Relaxed surfaces of MnFe3Al4 (Im-3m)

Miller indices refer to the conventional cell with roughly a = 5.7 Å. A slab's termination, or an adsorbate's site, needn't be the most stable one. Unless it was free, the lattice is the bulk crystal's, which may come from another functional.

A (110) slab (16 Al, 12 Fe and 4 Mn atoms, net moment 0.3 μB), relaxed in PBEsol with the first 16 atoms held:
32
Lattice="4.9596 0 0 -1.6459 4.6786 0 0 0 28.4438" pbc="T T F"
Al 0.828 1.17 11.187
Fe 3.308 1.17 11.187
Fe 0.006 3.509 11.187
Al 2.485 3.509 11.187
Mn 0 0 13.21
Al 2.48 0 13.21
Al -0.823 2.339 13.21
Fe 1.657 2.339 13.21
Al 0.828 1.17 15.234
Fe 3.308 1.17 15.234
Fe 0.006 3.509 15.234
Al 2.485 3.509 15.234
Fe 0 0 17.257
Al 2.48 0 17.257
Al -0.823 2.339 17.257
Mn 1.657 2.339 17.257
Al 0.494 1.38 6.877
Al 2.176 3.754 6.877
Fe 2.986 1.398 7.242
Fe -0.307 3.73 7.298
Mn 1.68 2.323 8.992
Fe -1.601 4.647 9.013
Al -0.795 2.295 9.254
Al 0.884 4.667 9.254
Al 0.853 1.118 19.23
Al 2.543 3.503 19.23
Fe 3.329 1.155 19.425
Fe 0.061 3.47 19.433
Fe 1.318 2.579 21.183
Mn 4.628 0.235 21.251
Al 2.152 0.242 21.528
Al 3.8 2.568 21.528

A (510) slab (40 Al, 30 Fe and 10 Mn atoms, net moment 4.4 μB), relaxed in PBEsol with the first 28 atoms held:
80
Lattice="5.7332 0 0 -2.8666 14.5921 0 0 0 25.5042" pbc="T T F"
Fe 0 2.245 11.068
Mn 2.867 2.245 11.068
Al -1.433 9.541 11.068
Al 1.433 9.541 11.068
Fe 0 5.051 11.63
Fe 2.867 5.051 11.63
Al -1.433 12.347 11.63
Al 1.433 12.347 11.63
Al 1.433 0.561 12.191
Al 4.3 0.561 12.191
Fe 0 7.857 12.191
Mn 2.867 7.857 12.191
Al 1.433 3.367 12.752
Al 4.3 3.367 12.752
Fe 0 10.663 12.752
Fe 2.867 10.663 12.752
Al 1.433 6.173 13.313
Al 4.3 6.173 13.313
Fe 0 13.469 13.313
Mn 2.867 13.469 13.313
Fe 0 1.683 13.875
Fe 2.867 1.683 13.875
Al -1.433 8.979 13.875
Al 1.433 8.979 13.875
Mn 0 4.489 14.436
Fe 2.867 4.489 14.436
Al -1.433 11.785 14.436
Al 1.433 11.785 14.436
Al 1.489 4.242 7.261
Al 4.245 4.242 7.261
Mn 0 0.37 7.435
Fe 2.867 0.3 7.699
Al 1.449 7.249 7.843
Al 4.285 7.249 7.843
Fe 0 2.714 8.312
Fe 2.867 2.612 8.36
Al -1.462 10.06 8.394
Al 1.462 10.06 8.394
Mn 0 5.528 8.716
Fe 2.867 5.571 8.736
Al -1.495 13.026 8.676
Al 1.495 13.026 8.676
Fe 0 8.439 9.315
Fe 2.867 8.403 9.388
Al 1.385 1.046 9.497
Al 4.348 1.046 9.497
Fe 2.867 11.284 9.856
Mn 0 11.351 9.883
Al 1.436 3.951 9.982
Al 4.298 3.951 9.982
Fe 0 13.912 10.449
Al 1.41 6.7 10.484
Al 4.323 6.7 10.484
Fe 2.867 13.978 10.585
Fe 0 7.191 14.924
Fe 2.867 7.255 14.865
Al 1.461 0.059 15.044
Al 4.272 0.059 15.044
Al 1.466 2.802 15.462
Al 4.267 2.802 15.462
Mn 0 10.097 15.724
Fe 2.867 10.096 15.711
Fe 2.867 12.942 16.1
Al 1.46 5.585 16.155
Al 4.274 5.585 16.155
Fe 0 12.919 16.188
Al -1.455 8.21 16.528
Al 1.455 8.21 16.528
Fe 0 1.338 16.807
Mn 2.867 1.385 16.964
Fe 0 3.697 17.212
Fe 2.867 3.867 17.309
Al -1.444 11.36 17.363
Al 1.444 11.36 17.363
Al -1.467 14.123 17.681
Al 1.467 14.123 17.681
Fe 0 6.762 17.905
Fe 2.867 9.449 18.037
Mn 2.867 6.667 18.067
Fe 0 9.324 18.093

A (431) slab (40 Al, 30 Fe and 10 Mn atoms, net moment 6.9 μB), relaxed in PBEsol with the first 28 atoms held:
80
Lattice="4.9596 0 0 1.6459 16.8498 0 0 0 25.5165" pbc="T T F"
Al 0.834 2.589 11.073
Fe 3.314 2.589 11.073
Mn 1.657 11.013 11.073
Al 4.137 11.013 11.073
Fe 1.662 0.32 11.635
Al 4.142 0.32 11.635
Al 2.485 8.745 11.635
Fe 4.965 8.745 11.635
Al 0.834 6.476 12.196
Mn 3.314 6.476 12.196
Fe 1.657 14.901 12.196
Al 4.137 14.901 12.196
Fe 1.662 4.208 12.758
Al 4.142 4.208 12.758
Al 2.485 12.633 12.758
Fe 4.965 12.633 12.758
Al 2.491 1.939 13.32
Mn 4.971 1.939 13.32
Fe 3.314 10.364 13.32
Al 5.794 10.364 13.32
Fe 1.662 8.095 13.882
Al 4.142 8.095 13.882
Al 2.485 16.52 13.882
Fe 4.965 16.52 13.882
Al 2.491 5.827 14.444
Fe 4.971 5.827 14.444
Mn 3.314 14.252 14.444
Al 5.794 14.252 14.444
Al 0.948 1.351 7.091
Fe 3.411 1.385 7.447
Al 6.064 15.913 7.522
Al 2.155 7.866 7.602
Mn 4.588 7.925 7.667
Fe 3.583 16.075 7.881
Al 4.316 13.764 8.044
Al 0.64 5.581 8.15
Fe 3.106 5.703 8.403
Fe 1.861 13.717 8.489
Mn 1.713 3.267 8.584
Al 2.693 11.425 8.591
Al 4.16 3.332 8.812
Fe 5.183 11.651 8.946
Fe 4.825 0.976 9.28
Fe 3.428 9.289 9.306
Al 0.911 9.332 9.402
Al 2.344 1.014 9.525
Mn 4.925 15.58 9.826
Fe 1.793 7.016 9.937
Al 4.269 7.132 10.021
Al 2.453 15.601 10.01
Fe 3.244 13.239 10.376
Fe 4.962 4.877 10.499
Al 2.464 4.753 10.564
Al 5.725 13.335 10.616
Al 4.133 11.966 14.942
Al 0.916 3.587 14.951
Fe 3.391 3.585 15.137
Fe 1.643 11.919 15.145
Al 2.579 9.643 15.392
Fe 1.603 1.322 15.543
Al 4.092 1.253 15.58
Mn 5.067 9.795 15.68
Al 4.185 15.952 16.014
Al 0.735 7.459 16.128
Fe 3.169 7.458 16.211
Fe 1.706 15.892 16.242
Fe 4.706 13.639 16.626
Mn 1.623 5.196 16.734
Al 4.098 5.368 16.833
Al 2.282 13.582 16.816
Fe 4.82 3.081 17.075
Fe 3.066 11.277 17.112
Al 2.371 2.909 17.357
Fe 1.651 9.304 17.544
Al 5.537 11.555 17.521
Al 4.085 9.043 17.843
Mn 3.196 0.575 17.927
Al 0.705 0.919 17.903
Fe 3.158 15.493 18.107
Al 5.605 15.086 18.354

A (211) slab (24 Al, 18 Fe and 6 Mn atoms), relaxed in PBEsol:
48
Lattice="4.9596 0 0 0 8.0936 0 0 0 28.3157" pbc="T T F"
Al 4.096 5.941 7.172
Fe 1.61 5.895 7.576
Al 2.707 3.727 8.018
Mn 4.872 0.134 8.121
Al 2.427 0.047 8.319
Fe 0.214 4.093 8.401
Fe 3.503 1.971 9.394
Al 0.966 1.979 9.484
Fe 3.101 5.981 9.475
Al 0.619 6.244 9.648
Mn 1.717 4.156 10.403
Fe 1.715 0.021 10.739
Al 4.149 0.027 10.659
Al 4.188 4.041 10.702
Al 2.532 2.127 11.731
Fe 0.049 2.007 11.808
Al 2.43 6.074 11.901
Fe 4.895 6.109 11.88
Al 0.883 4.04 12.91
Mn 3.259 0.111 12.997
Fe 3.358 4.075 12.999
Al 0.79 8.081 13.02
Fe 1.764 1.972 14.077
Al 4.231 2.084 14.138
Fe 1.561 6.019 14.238
Al 4.054 6.131 14.177
Fe 4.926 0.028 15.316
Al 2.536 4.034 15.295
Mn 0.067 4.158 15.318
Al 2.442 8.087 15.405
Al 0.895 2.027 16.414
Fe 3.39 2.062 16.436
Fe 3.275 6.054 16.507
Al 0.793 6.174 16.584
Fe 1.61 4.068 17.576
Al 4.097 8.088 17.613
Al 4.136 4.074 17.657
Mn 1.608 0.109 17.912
Al 2.705 2.198 18.667
Fe 0.224 1.934 18.841
Al 2.359 6.026 18.831
Fe 4.782 6.018 18.922
Fe 3.111 0.047 19.914
Al 0.899 4.093 19.995
Mn 3.413 4.181 20.194
Al 0.618 7.774 20.298
Fe 1.716 1.848 20.74
Al 4.188 1.894 21.143

A (431) slab (40 Al, 30 Fe and 10 Mn atoms, net moment 11.6 μB), relaxed in PBEsol with the first 32 atoms held:
80
Lattice="4.9596 0 0 1.6459 16.8498 0 0 0 24.9547" pbc="T T F"
Al 2.491 5.827 10.511
Fe 4.971 5.827 10.511
Mn 3.314 14.252 10.511
Al 5.794 14.252 10.511
Al 0.839 3.558 11.073
Fe 3.319 3.558 11.073
Fe 1.662 11.983 11.073
Al 4.142 11.983 11.073
Fe 1.668 1.29 11.635
Al 4.148 1.29 11.635
Al 2.491 9.714 11.635
Mn 4.971 9.714 11.635
Al 0.839 7.446 12.196
Fe 3.319 7.446 12.196
Fe 1.662 15.871 12.196
Al 4.142 15.871 12.196
Mn 1.668 5.177 12.758
Al 4.148 5.177 12.758
Al 2.491 13.602 12.758
Fe 4.971 13.602 12.758
Al 2.496 2.909 13.32
Fe 4.976 2.909 13.32
Fe 3.319 11.333 13.32
Al 5.799 11.333 13.32
Al 0.845 0.64 13.882
Mn 3.325 0.64 13.882
Fe 1.668 9.065 13.882
Al 4.148 9.065 13.882
Al 2.496 6.796 14.444
Fe 4.976 6.796 14.444
Fe 3.319 15.221 14.444
Al 5.799 15.221 14.444
Al 0.457 2.676 6.924
Mn 1.484 11.188 7.057
Al 4.029 10.953 7.2
Fe 2.884 2.557 7.304
Al 3.99 0.29 7.512
Al 2.493 8.846 7.573
Fe 1.512 0.493 7.78
Fe 4.993 8.627 7.866
Al 0.827 6.3 8.145
Al 4.059 14.918 8.073
Mn 3.307 6.585 8.186
Fe 1.583 14.975 8.367
Fe 1.686 4.07 8.715
Fe 5.059 12.664 8.706
Al 4.126 4.235 8.807
Al 2.546 12.635 8.81
Mn 5.026 1.933 9.256
Al 5.833 10.426 9.399
Fe 3.361 10.341 9.456
Al 2.539 1.88 9.551
Fe 1.592 8.074 9.796
Fe 4.982 16.426 9.889
Al 4.07 8.068 10.017
Al 2.5 16.544 10.02
Al 4.147 12.96 14.945
Al 0.749 4.507 14.975
Fe 3.213 4.594 15.083
Mn 1.65 12.917 15.223
Al 2.688 10.637 15.408
Al 4.155 2.334 15.466
Fe 1.682 2.293 15.672
Fe 5.165 10.737 15.67
Fe 4.777 0.022 16.221
Al 5.733 8.337 16.178
Al 3.995 16.798 16.157
Mn 3.22 8.334 16.345
Fe 1.883 5.962 16.61
Fe 4.949 14.579 16.642
Al 4.358 6.06 16.811
Al 2.47 14.714 16.884
Fe 3.191 12.348 17.154
Mn 5.201 3.662 17.306
Al 2.717 3.802 17.469
Fe 1.732 10.292 17.477
Fe 3.605 1.516 17.642
Al 5.647 12.5 17.614
Al 1.086 1.379 17.942
Al 4.195 10.182 17.869

A (321) slab (32 Al, 24 Fe and 8 Mn atoms, net moment 4.3 μB), relaxed in PBEsol with the first 20 atoms held:
64
Lattice="4.9596 0 0 -1.6679 12.3719 0 0 0 26.5228" pbc="T T F"
Al 0.828 0.439 11.731
Fe 3.308 0.439 11.731
Fe -0.006 6.625 11.731
Al 2.474 6.625 11.731
Fe 0 2.647 12.496
Al 2.48 2.647 12.496
Al -0.834 8.833 12.496
Mn 1.646 8.833 12.496
Fe 1.651 4.856 13.261
Al 4.131 4.856 13.261
Al 0.817 11.042 13.261
Fe 3.297 11.042 13.261
Mn 1.657 0.878 14.027
Al 4.137 0.878 14.027
Al 0.823 7.064 14.027
Fe 3.303 7.064 14.027
Al 0.828 3.086 14.792
Fe 3.308 3.086 14.792
Fe -0.006 9.272 14.792
Al 2.474 9.272 14.792
Al 2.38 11.943 7.12
Fe -0.06 12.143 7.427
Al 0.533 2.011 7.672
Mn 0.234 7.988 7.81
Al 2.633 7.974 7.938
Fe 3.017 1.73 8.083
Al 2.264 4.063 8.4
Fe 1.563 10.101 8.555
Al -0.876 10.133 8.664
Fe -0.227 4.045 8.785
Mn 0.137 0.077 9.314
Fe 1.59 6.182 9.348
Al -0.847 6.299 9.42
Al 0.921 12.245 9.588
Fe 1.682 2.167 10.043
Al 0.802 8.396 10.211
Al 4.162 2.164 10.264
Fe 3.26 8.422 10.256
Mn 3.292 4.417 10.814
Al 2.5 10.63 10.931
Al 0.82 4.415 10.995
Fe 0.002 10.556 10.999
Al -0.874 11.407 15.489
Fe 1.618 11.538 15.543
Mn -0.004 5.307 15.633
Al 2.472 5.295 15.564
Al -0.937 7.537 16.232
Al 2.563 1.356 16.295
Fe 0.105 1.211 16.39
Fe 1.547 7.561 16.45
Al 4.13 3.42 16.971
Al 0.851 9.872 17.063
Fe 1.635 3.509 17.16
Mn 3.36 9.748 17.312
Fe -0.234 12.105 17.746
Fe 3.489 5.635 17.874
Al 0.967 5.741 17.964
Al 2.259 11.985 17.979
Fe 0.074 7.984 18.355
Mn 3.128 1.936 18.692
Al 2.586 7.782 18.685
Al 0.644 1.796 18.819
Fe -0.301 4.023 19.214
Al 2.227 4.114 19.544

A (321) slab (32 Al, 24 Fe and 8 Mn atoms, net moment 1.9 μB), relaxed in PBEsol with the first 24 atoms held:
64
Lattice="4.9596 0 0 -1.6679 12.3719 0 0 0 25.7576" pbc="T T F"
Fe 1.651 4.856 10.966
Al 4.131 4.856 10.966
Al 0.817 11.042 10.966
Fe 3.297 11.042 10.966
Mn 1.657 0.878 11.731
Al 4.137 0.878 11.731
Al 0.823 7.064 11.731
Fe 3.303 7.064 11.731
Al 0.828 3.086 12.496
Fe 3.308 3.086 12.496
Fe -0.006 9.272 12.496
Al 2.474 9.272 12.496
Mn 0 5.295 13.261
Al 2.48 5.295 13.261
Al -0.834 11.481 13.261
Fe 1.646 11.481 13.261
Fe 0.006 1.317 14.027
Al 2.485 1.317 14.027
Al -0.828 7.503 14.027
Fe 1.651 7.503 14.027
Fe 1.657 3.526 14.792
Al 4.137 3.526 14.792
Al 0.823 9.711 14.792
Mn 3.303 9.711 14.792
Al 1.14 12.29 6.999
Al 4.05 6.35 7.088
Mn -1.292 12.293 7.092
Fe 1.586 6.276 7.446
Al 0.639 8.551 7.659
Al 4.331 2.16 7.778
Fe 1.866 1.998 8.009
Fe 3.117 8.433 8.028
Mn 3.244 4.382 8.448
Fe -0.057 10.655 8.571
Al 0.794 4.3 8.669
Al 2.458 10.688 8.658
Fe 0.136 6.615 9.318
Fe 3.212 0.535 9.383
Al 0.737 0.41 9.504
Al 2.618 6.564 9.557
Mn 1.673 8.811 10.058
Fe 0.018 2.609 10.197
Al -0.804 8.842 10.223
Al 2.512 2.723 10.267
Fe 3.339 5.714 15.548
Al 2.49 11.953 15.509
Al 0.839 5.719 15.609
Fe 0.025 11.887 15.561
Al 0.899 1.726 16.135
Al 2.36 7.883 16.207
Mn 3.381 1.75 16.442
Fe -0.118 7.967 16.426
Al 2.485 3.999 17.095
Fe 1.81 10.183 17.069
Fe 0.046 3.81 17.178
Al -0.736 10.292 17.217
Fe 4.913 0.218 17.793
Al -0.78 5.979 17.913
Mn 1.699 6.27 18.041
Al 0.785 12.304 17.979
Fe 3.343 8.253 18.308
Fe 1.287 2.177 18.432
Al 0.891 8.576 18.628
Al 3.812 2.285 18.833

A (211) slab (24 Al, 18 Fe and 6 Mn atoms, net moment 3.9 μB), relaxed in PBEsol with the first 16 atoms held:
48
Lattice="4.9596 0 0 0 8.0936 0 0 0 27.1461" pbc="T T F"
Fe 0.011 0 11.819
Al 2.491 0 11.819
Mn 0.011 4.047 11.819
Al 2.491 4.047 11.819
Al 0.839 2.023 12.988
Fe 3.319 2.023 12.988
Al 0.839 6.07 12.988
Fe 3.319 6.07 12.988
Mn 1.668 0 14.158
Al 4.148 0 14.158
Fe 1.668 4.047 14.158
Al 4.148 4.047 14.158
Fe 0.017 2.023 15.328
Al 2.496 2.023 15.328
Fe 0.017 6.07 15.328
Al 2.496 6.07 15.328
Mn 1.482 4.047 7.029
Al 4.139 0 7.082
Al 4.052 4.047 7.197
Fe 1.639 0 7.429
Fe 0.147 2.019 8.198
Fe 0.147 6.074 8.198
Al 2.584 2.114 8.293
Al 2.584 5.98 8.293
Mn 3.19 0 9.385
Al 0.89 4.047 9.476
Al 0.74 0 9.604
Fe 3.399 4.047 9.551
Fe 1.679 2.033 10.635
Al 4.157 1.99 10.622
Fe 1.679 6.06 10.635
Al 4.157 6.103 10.622
Fe 3.26 0 16.445
Al 0.772 4.047 16.511
Al 0.807 0 16.551
Mn 3.23 4.047 16.561
Al 4.197 1.95 17.565
Al 4.197 6.143 17.565
Fe 1.717 2.061 17.687
Fe 1.717 6.032 17.687
Al 2.452 0 18.808
Fe 4.723 4.047 18.948
Al 2.301 4.047 18.959
Mn 4.888 0 19.079
Fe 3.488 2.054 19.838
Fe 3.488 6.039 19.838
Al 0.943 2.087 20.05
Al 0.943 6.006 20.05

A (310) slab (24 Al, 18 Fe and 6 Mn atoms, net moment 8 μB), relaxed in PBEsol with the first 16 atoms held:
48
Lattice="5.7332 0 0 -2.8666 9.0491 0 0 0 24.2348" pbc="T T F"
Al 1.433 2.714 10.76
Al 4.3 2.714 10.76
Mn 0 7.239 10.76
Fe 2.867 7.239 10.76
Al 1.433 0 11.665
Al 4.3 0 11.665
Fe 0 4.524 11.665
Fe 2.867 4.524 11.665
Mn 0 1.809 12.57
Fe 2.867 1.809 12.57
Al -1.433 6.334 12.57
Al 1.433 6.334 12.57
Al 1.433 3.619 13.475
Al 4.3 3.619 13.475
Fe 0 8.144 13.475
Fe 2.867 8.144 13.475
Mn 2.867 8.619 6.901
Al -1.411 4.679 7.236
Al 1.411 4.679 7.236
Fe 0 8.709 7.175
Al 1.389 1.647 7.876
Al 4.344 1.647 7.876
Fe 2.867 6.41 8.024
Fe 0 6.485 8.091
Fe 0 3.521 8.834
Mn 2.867 3.455 8.865
Al -1.504 8.2 9.027
Al 1.504 8.2 9.027
Fe 2.867 0.991 9.798
Fe 0 0.979 9.912
Al -1.452 5.375 9.871
Al 1.452 5.375 9.871
Al 1.462 0.87 14.416
Al 4.271 0.87 14.416
Fe 0 5.416 14.534
Mn 2.867 5.387 14.542
Al -1.45 7.308 15.132
Al 1.45 7.308 15.132
Fe 0 2.672 15.263
Fe 2.867 2.707 15.351
Fe 2.867 8.926 16.286
Al 1.424 4.378 16.354
Al 4.309 4.378 16.354
Mn 0 8.854 16.421
Fe 0 6.335 16.79
Fe 2.867 6.459 16.898
Al 1.399 1.698 16.981
Al 4.334 1.698 16.981

A (411) slab (32 Al, 24 Fe and 8 Mn atoms, net moment 5.1 μB), relaxed in PBEsol with the first 24 atoms held:
64
Lattice="8.0946 0 0 4.0473 8.5863 0 0 0 24.413" pbc="T T F"
Al 4.047 3.329 10.518
Al 8.095 3.329 10.518
Fe 6.071 7.622 10.518
Fe 10.118 7.622 10.518
Fe 4.047 0.943 11.193
Mn 8.095 0.943 11.193
Al 6.071 5.237 11.193
Al 10.118 5.237 11.193
Fe 2.024 2.851 11.869
Fe 6.071 2.851 11.869
Al 4.047 7.144 11.869
Al 8.095 7.144 11.869
Al 2.024 0.465 12.544
Al 6.071 0.465 12.544
Mn 4.047 4.758 12.544
Fe 8.095 4.758 12.544
Al 4.047 2.372 13.22
Al 8.095 2.372 13.22
Fe 6.071 6.665 13.22
Fe 10.118 6.665 13.22
Al 2.024 4.28 13.895
Al 6.071 4.28 13.895
Fe 4.047 8.573 13.895
Mn 8.095 8.573 13.895
Mn 8.095 0.363 6.755
Al 1.937 2.336 7.216
Al 6.157 2.336 7.216
Fe 8.095 6.961 7.461
Al 8.095 4.293 7.755
Fe 6.218 8.583 7.838
Fe 9.971 8.583 7.838
Al 4.047 4.167 7.966
Mn 4.047 1.708 8.259
Al 5.933 6.186 8.448
Al 10.256 6.186 8.448
Fe 8.095 1.862 8.525
Fe 1.992 3.834 9.107
Fe 6.102 3.834 9.107
Al 4.047 8.018 9.154
Al 8.095 8.168 9.393
Mn 8.095 5.745 9.695
Al 2.072 1.459 9.866
Al 6.023 1.459 9.866
Fe 4.047 5.655 9.906
Al 8.095 6.193 14.531
Al 4.047 6.22 14.581
Fe 2.005 1.873 14.675
Fe 6.089 1.873 14.675
Al 6.023 7.964 15.127
Al 10.166 7.964 15.127
Fe 4.047 3.864 15.158
Mn 8.095 3.859 15.283
Al 4.047 1.643 15.925
Al 8.095 1.488 15.955
Fe 6.078 5.699 15.992
Fe 10.111 5.699 15.992
Fe 8.095 7.9 16.436
Al 2.071 3.369 16.613
Al 6.023 3.369 16.613
Mn 4.047 7.704 16.775
Fe 2.088 0.744 16.995
Fe 6.007 0.744 16.995
Al 4.047 5.225 17.13
Al 8.095 5.564 17.183

A (100) slab (32 Al, 24 Fe and 8 Mn atoms), relaxed in PBEsol with the first 32 atoms held:
64
Lattice="8.0946 0 0 0 8.0936 0 0 0 24.3132" pbc="T T F"
Fe 0 0 10.007
Mn 4.047 0 10.007
Fe 2.024 2.023 10.007
Fe 6.071 2.023 10.007
Mn 0 4.047 10.007
Fe 4.047 4.047 10.007
Fe 2.024 6.07 10.007
Fe 6.071 6.07 10.007
Al 2.024 0 11.44
Al 6.071 0 11.44
Al 0 2.023 11.44
Al 4.047 2.023 11.44
Al 2.024 4.047 11.44
Al 6.071 4.047 11.44
Al 0 6.07 11.44
Al 4.047 6.07 11.44
Mn 0 0 12.873
Fe 4.047 0 12.873
Fe 2.024 2.023 12.873
Fe 6.071 2.023 12.873
Fe 0 4.047 12.873
Mn 4.047 4.047 12.873
Fe 2.024 6.07 12.873
Fe 6.071 6.07 12.873
Al 2.024 0 14.307
Al 6.071 0 14.307
Al 0 2.023 14.307
Al 4.047 2.023 14.307
Al 2.024 4.047 14.307
Al 6.071 4.047 14.307
Al 0 6.07 14.307
Al 4.047 6.07 14.307
Mn 0 0 6.832
Mn 4.047 4.047 6.832
Fe 4.047 0 7.09
Fe 0 4.047 7.09
Fe 2.024 2.023 7.169
Fe 6.071 2.023 7.169
Fe 2.024 6.07 7.169
Fe 6.071 6.07 7.169
Al 1.972 0 8.552
Al 6.123 0 8.552
Al 0 1.971 8.551
Al 4.047 2.076 8.551
Al 2.075 4.047 8.552
Al 6.019 4.047 8.552
Al 4.047 6.017 8.551
Al 0 6.123 8.551
Fe 0 0 15.742
Mn 4.047 0 15.744
Mn 0 4.047 15.744
Fe 4.047 4.047 15.742
Fe 2.024 2.023 15.804
Fe 6.071 2.023 15.804
Fe 2.024 6.07 15.804
Fe 6.071 6.07 15.804
Al 2.005 0 17.018
Al 6.089 0 17.018
Al 0 2.006 17.017
Al 4.047 2.041 17.017
Al 2.042 4.047 17.018
Al 6.053 4.047 17.018
Al 0 6.088 17.017
Al 4.047 6.052 17.017

A (510) slab (40 Al, 30 Fe and 10 Mn atoms, net moment 3.2 μB), relaxed in PBEsol with the first 32 atoms held:
80
Lattice="5.7332 0 0 -2.8666 14.5921 0 0 0 24.943" pbc="T T F"
Fe 0 2.806 10.507
Fe 2.867 2.806 10.507
Al -1.433 10.102 10.507
Al 1.433 10.102 10.507
Mn 0 5.612 11.068
Fe 2.867 5.612 11.068
Al -1.433 12.908 11.068
Al 1.433 12.908 11.068
Al 1.433 1.122 11.63
Al 4.3 1.122 11.63
Fe 0 8.418 11.63
Fe 2.867 8.418 11.63
Al 1.433 3.928 12.191
Al 4.3 3.928 12.191
Mn 0 11.224 12.191
Fe 2.867 11.224 12.191
Al 1.433 6.735 12.752
Al 4.3 6.735 12.752
Fe 0 14.031 12.752
Fe 2.867 14.031 12.752
Fe 0 2.245 13.313
Mn 2.867 2.245 13.313
Al -1.433 9.541 13.313
Al 1.433 9.541 13.313
Fe 0 5.051 13.875
Fe 2.867 5.051 13.875
Al -1.433 12.347 13.875
Al 1.433 12.347 13.875
Al 1.433 0.561 14.436
Al 4.3 0.561 14.436
Fe 0 7.857 14.436
Mn 2.867 7.857 14.436
Al -1.372 7.647 7.237
Al 1.372 7.647 7.237
Fe 2.867 0.618 7.41
Fe 0 0.704 7.354
Mn 2.867 3.524 7.423
Fe 0 3.546 7.584
Al -1.416 10.594 7.857
Al 1.416 10.594 7.857
Al -1.432 13.329 8.117
Al 1.432 13.329 8.117
Fe 0 6.004 8.314
Fe 2.867 6.118 8.261
Fe 0 8.931 8.754
Mn 2.867 8.885 8.75
Al 1.438 1.886 8.862
Al 4.295 1.886 8.862
Fe 2.867 11.781 9.33
Al 1.473 4.464 9.429
Al 4.26 4.464 9.429
Fe 0 11.782 9.386
Fe 2.867 0.012 9.75
Mn 0 0.014 9.764
Al -1.43 7.311 9.98
Al 1.43 7.311 9.98
Fe 0 10.7 14.924
Al 1.405 3.426 15.046
Al 4.328 3.426 15.046
Fe 2.867 10.752 15.066
Al 1.406 6.163 15.456
Al 4.327 6.163 15.456
Mn 2.867 13.334 15.626
Fe 0 13.403 15.657
Al -1.382 9.006 16.037
Al 1.382 9.006 16.037
Fe 2.867 1.722 16.11
Fe 0 1.683 16.193
Fe 2.867 4.704 16.817
Al -1.378 11.649 16.824
Al 1.378 11.649 16.824
Mn 0 4.752 16.982
Al 1.462 0.058 17.107
Al 4.271 0.058 17.107
Fe 2.867 7.186 17.132
Fe 0 7.297 17.239
Al 1.466 2.878 17.689
Al 4.267 2.878 17.689
Fe 2.867 9.791 17.788
Mn 0 9.734 18.054
